Relaxed structures: Pb(111) on ZrO2-ended BaZrO3(001) (cubic perovskite structure)

The metal film is strained to fit the substrate, and the learned potential PET-MAD placed it. DFT then relaxed the substrate's upper half and the film's two nearest planes, with the rest of the film rigid.

The interface (16 Ba, 48 O, 56 Pb and 16 Zr atoms), relaxed in r2SCAN+rVV10:
136
Lattice="4.1933 4.1933 0 -16.7731 16.7731 0 0 0 29.2485" pbc="T T F"
O -2.095 2.1 5.5
O 2.098 2.1 5.5
O -6.288 6.293 5.5
O -2.095 6.293 5.5
O -10.482 10.487 5.5
O -6.288 10.487 5.5
O -14.675 14.68 5.5
O -10.481 14.68 5.5
Ba -0.001 4.19 5.616
Ba 4.192 4.19 5.616
Ba -4.195 8.383 5.616
Ba -0.001 8.383 5.616
Ba -8.388 12.576 5.616
Ba -4.195 12.576 5.616
Ba -12.581 16.77 5.616
Ba -8.388 16.77 5.616
Zr -2.097 2.097 7.541
O 0 2.097 7.541
Zr 2.097 2.097 7.541
O -2.097 4.193 7.541
O 2.097 4.193 7.541
Zr -6.29 6.29 7.541
O -4.193 6.29 7.541
Zr -2.097 6.29 7.541
O 0 6.29 7.541
O -6.29 8.387 7.541
O -2.097 8.387 7.541
Zr -10.483 10.483 7.541
O -8.387 10.483 7.541
Zr -6.29 10.483 7.541
O -4.193 10.483 7.541
O -10.483 12.58 7.541
O -6.29 12.58 7.541
Zr -14.677 14.676 7.541
O -12.58 14.676 7.541
Zr -10.483 14.676 7.541
O -8.387 14.676 7.541
O -14.677 16.773 7.541
O -10.483 16.773 7.541
O -12.58 18.87 7.541
O -6.28 6.346 9.712
O -2.08 6.275 9.709
O 2.078 6.299 9.71
O -6.348 10.434 9.719
O -10.426 10.487 9.71
O -10.484 14.702 9.705
O -10.532 18.84 9.715
O -14.614 18.885 9.715
Ba -0.001 0.002 9.782
Ba -4.185 4.194 9.779
Ba 0.003 4.202 9.78
Ba -8.374 8.395 9.778
Ba -4.19 8.383 9.781
Ba -12.579 12.581 9.775
Ba -8.387 12.578 9.778
Ba -12.57 16.784 9.777
Zr -2.087 2.102 11.702
O 0.009 2.095 11.662
Zr 2.092 2.101 11.708
O -2.065 4.2 11.728
O 2.095 4.199 11.702
Zr -6.283 6.285 11.704
O -4.188 6.285 11.687
Zr -2.093 6.297 11.702
O 0.007 6.322 11.742
O -2.1 8.393 11.662
Zr -6.266 10.5 11.706
O -4.189 10.501 11.651
O -10.493 12.584 11.669
O -6.264 12.586 11.663
Zr -14.656 14.697 11.703
O -12.573 14.699 11.679
Zr -10.478 14.668 11.696
O -8.381 14.667 11.663
Zr -6.299 14.68 11.702
O -14.659 16.778 11.652
O -6.269 8.395 11.841
O -10.451 16.777 11.76
O -8.381 10.525 11.856
O -12.568 18.888 11.862
Pb -8.327 11.028 14.63
Pb -0.209 7.178 14.739
Pb -5.945 8.617 14.697
Pb -9.854 16.767 14.701
Pb -12.295 19.121 14.687
Pb -1.135 3.904 14.752
Pb -5.041 11.971 14.77
Pb -13.112 15.839 14.786
Pb 1.222 1.431 14.944
Pb 2.147 4.754 14.869
Pb -3.548 6.269 14.876
Pb -2.659 9.54 14.938
Pb -10.722 13.415 14.914
Pb -7.467 14.347 14.913
Pb -0.715 1.943 17.63
Pb -3.077 4.332 17.626
Pb 0.216 5.23 17.638
Pb -2.169 7.598 17.631
Pb -7.854 9.138 17.615
Pb -4.6 10.029 17.595
Pb -6.958 12.402 17.582
Pb -12.68 13.917 17.603
Pb -9.39 14.818 17.645
Pb -15.054 16.288 17.606
Pb -11.762 17.223 17.64
Pb 2.611 2.804 17.66
Pb -5.506 6.732 17.658
Pb -10.245 11.495 17.655
Pb 0.716 3.333 20.741
Pb 4.011 4.232 20.741
Pb -1.68 5.729 20.741
Pb 1.615 6.628 20.741
Pb -4.076 8.126 20.741
Pb -0.782 9.024 20.741
Pb -6.472 10.522 20.741
Pb -3.178 11.42 20.741
Pb -8.869 12.918 20.741
Pb -5.574 13.816 20.741
Pb -11.265 15.314 20.741
Pb -7.97 16.213 20.741
Pb -13.661 17.71 20.741
Pb -10.366 18.609 20.741
Pb 1.215 1.436 23.601
Pb -1.181 3.833 23.601
Pb 2.114 4.731 23.601
Pb -3.577 6.229 23.601
Pb -0.282 7.127 23.601
Pb -5.973 8.625 23.601
Pb -2.679 9.523 23.601
Pb -8.369 11.021 23.601
Pb -5.075 11.919 23.601
Pb -10.766 13.417 23.601
Pb -7.471 14.316 23.601
Pb -13.162 15.813 23.601
Pb -9.867 16.712 23.601
Pb -12.263 19.108 23.601

The strained film alone (56 Pb atoms), relaxed in r2SCAN+rVV10:
56
Lattice="4.1933 4.1933 0 -16.7731 16.7731 0 0 0 29.2485" pbc="T T F"
Pb 1.319 1.572 14.828
Pb 2.25 4.811 14.848
Pb -3.495 6.363 14.846
Pb -2.545 9.621 14.831
Pb -10.684 13.545 14.827
Pb -7.341 14.39 14.831
Pb -1.087 3.968 14.867
Pb -0.147 7.218 14.866
Pb -5.899 8.78 14.872
Pb -8.301 11.148 14.865
Pb -4.956 11.998 14.871
Pb -13.083 15.932 14.866
Pb -9.737 16.782 14.86
Pb -12.105 19.187 14.869
Pb -0.645 1.961 17.63
Pb 2.643 2.869 17.623
Pb -3.049 4.359 17.613
Pb 0.245 5.261 17.611
Pb -5.439 6.754 17.625
Pb -2.156 7.661 17.632
Pb -7.842 9.152 17.629
Pb -4.539 10.048 17.625
Pb -10.232 11.562 17.603
Pb -6.94 12.456 17.648
Pb -12.625 13.949 17.634
Pb -9.326 14.852 17.607
Pb -15.033 16.35 17.623
Pb -11.733 17.239 17.622
Pb 0.716 3.333 20.741
Pb 4.011 4.232 20.741
Pb -1.68 5.729 20.741
Pb 1.615 6.628 20.741
Pb -4.076 8.126 20.741
Pb -0.782 9.024 20.741
Pb -6.472 10.522 20.741
Pb -3.178 11.42 20.741
Pb -8.869 12.918 20.741
Pb -5.574 13.816 20.741
Pb -11.265 15.314 20.741
Pb -7.97 16.213 20.741
Pb -13.661 17.71 20.741
Pb -10.366 18.609 20.741
Pb 1.215 1.436 23.601
Pb -1.181 3.833 23.601
Pb 2.114 4.731 23.601
Pb -3.577 6.229 23.601
Pb -0.282 7.127 23.601
Pb -5.973 8.625 23.601
Pb -2.679 9.523 23.601
Pb -8.369 11.021 23.601
Pb -5.075 11.919 23.601
Pb -10.766 13.417 23.601
Pb -7.471 14.316 23.601
Pb -13.162 15.813 23.601
Pb -9.867 16.712 23.601
Pb -12.263 19.108 23.601

The substrate's slab alone (16 Ba, 48 O and 16 Zr atoms), relaxed in r2SCAN+rVV10:
80
Lattice="4.1933 4.1933 0 -16.7731 16.7731 0 0 0 29.2485" pbc="T T F"
O -2.095 2.1 5.5
O 2.098 2.1 5.5
O -6.288 6.293 5.5
O -2.095 6.293 5.5
O -10.482 10.487 5.5
O -6.288 10.487 5.5
O -14.675 14.68 5.5
O -10.481 14.68 5.5
Ba -0.001 4.19 5.616
Ba 4.192 4.19 5.616
Ba -4.195 8.383 5.616
Ba -0.001 8.383 5.616
Ba -8.388 12.576 5.616
Ba -4.195 12.576 5.616
Ba -12.581 16.77 5.616
Ba -8.388 16.77 5.616
Zr -2.097 2.097 7.541
O 0 2.097 7.541
Zr 2.097 2.097 7.541
O -2.097 4.193 7.541
O 2.097 4.193 7.541
Zr -6.29 6.29 7.541
O -4.193 6.29 7.541
Zr -2.097 6.29 7.541
O 0 6.29 7.541
O -6.29 8.387 7.541
O -2.097 8.387 7.541
Zr -10.483 10.483 7.541
O -8.387 10.483 7.541
Zr -6.29 10.483 7.541
O -4.193 10.483 7.541
O -10.483 12.58 7.541
O -6.29 12.58 7.541
Zr -14.677 14.676 7.541
O -12.58 14.676 7.541
Zr -10.483 14.676 7.541
O -8.387 14.676 7.541
O -14.677 16.773 7.541
O -10.483 16.773 7.541
O -12.58 18.87 7.541
O 2.096 2.096 9.696
O -2.098 6.289 9.696
O 2.096 6.289 9.696
O -6.291 10.482 9.696
O -2.098 10.482 9.696
O -10.484 14.676 9.696
O -6.291 14.676 9.696
O -10.484 18.869 9.696
Ba 0 4.193 9.779
Ba 4.193 4.193 9.779
Ba -4.194 8.386 9.779
Ba 0 8.386 9.779
Ba -8.387 12.579 9.779
Ba -4.194 12.579 9.779
Ba -12.58 16.773 9.779
Ba -8.387 16.772 9.779
O -0.001 2.095 11.702
Zr 2.096 2.095 11.671
O -2.098 4.192 11.701
O 2.095 4.192 11.701
O -4.194 6.288 11.702
Zr -2.098 6.288 11.671
O -0.001 6.288 11.702
Zr 2.096 6.288 11.671
O -6.292 8.385 11.701
O -2.098 8.385 11.701
O -8.388 10.482 11.702
Zr -6.291 10.482 11.671
O -4.194 10.482 11.702
Zr -2.098 10.482 11.671
O -10.485 12.578 11.701
O -6.292 12.578 11.701
O -12.581 14.675 11.702
Zr -10.484 14.675 11.671
O -8.388 14.675 11.702
Zr -6.291 14.675 11.671
O -14.678 16.772 11.701
O -10.485 16.772 11.701
O -12.581 18.868 11.702
Zr -10.484 18.868 11.671

The strained film alone (56 Pb atoms), relaxed in r2SCAN+rVV10:
56
Lattice="4.1933 4.1933 0 -16.7731 16.7731 0 0 0 29.2485" pbc="T T F"
Pb 1.55 1.768 13.645
Pb -0.847 4.164 13.645
Pb 2.448 5.062 13.645
Pb -3.243 6.56 13.645
Pb 0.052 7.458 13.645
Pb -5.639 8.956 13.645
Pb -2.344 9.855 13.645
Pb -8.035 11.352 13.645
Pb -4.74 12.251 13.645
Pb -10.431 13.748 13.645
Pb -7.136 14.647 13.645
Pb -12.827 16.145 13.645
Pb -9.532 17.043 13.645
Pb -11.929 19.439 13.645
Pb -0.437 2.173 16.387
Pb 2.858 3.071 16.387
Pb -2.833 4.569 16.387
Pb 0.461 5.468 16.387
Pb -5.229 6.965 16.387
Pb -1.935 7.864 16.387
Pb -7.626 9.361 16.387
Pb -4.331 10.26 16.387
Pb -10.022 11.758 16.387
Pb -6.727 12.656 16.387
Pb -12.418 14.154 16.387
Pb -9.123 15.052 16.387
Pb -14.814 16.55 16.387
Pb -11.519 17.448 16.387
Pb 0.074 0.292 19.522
Pb -2.322 2.688 19.522
Pb 0.972 3.587 19.522
Pb -4.718 5.084 19.522
Pb -1.424 5.983 19.522
Pb -7.115 7.481 19.522
Pb -3.82 8.379 19.522
Pb -9.511 9.877 19.522
Pb -6.216 10.775 19.522
Pb -11.907 12.273 19.522
Pb -8.612 13.171 19.522
Pb -14.303 14.669 19.522
Pb -11.008 15.567 19.522
Pb -13.404 17.964 19.522
Pb 1.472 1.69 22.382
Pb -0.925 4.086 22.382
Pb 2.37 4.984 22.382
Pb -3.321 6.482 22.382
Pb -0.026 7.381 22.382
Pb -5.717 8.878 22.382
Pb -2.422 9.777 22.382
Pb -8.113 11.274 22.382
Pb -4.818 12.173 22.382
Pb -10.509 13.671 22.382
Pb -7.214 14.569 22.382
Pb -12.905 16.067 22.382
Pb -9.611 16.965 22.382
Pb -12.007 19.361 22.382
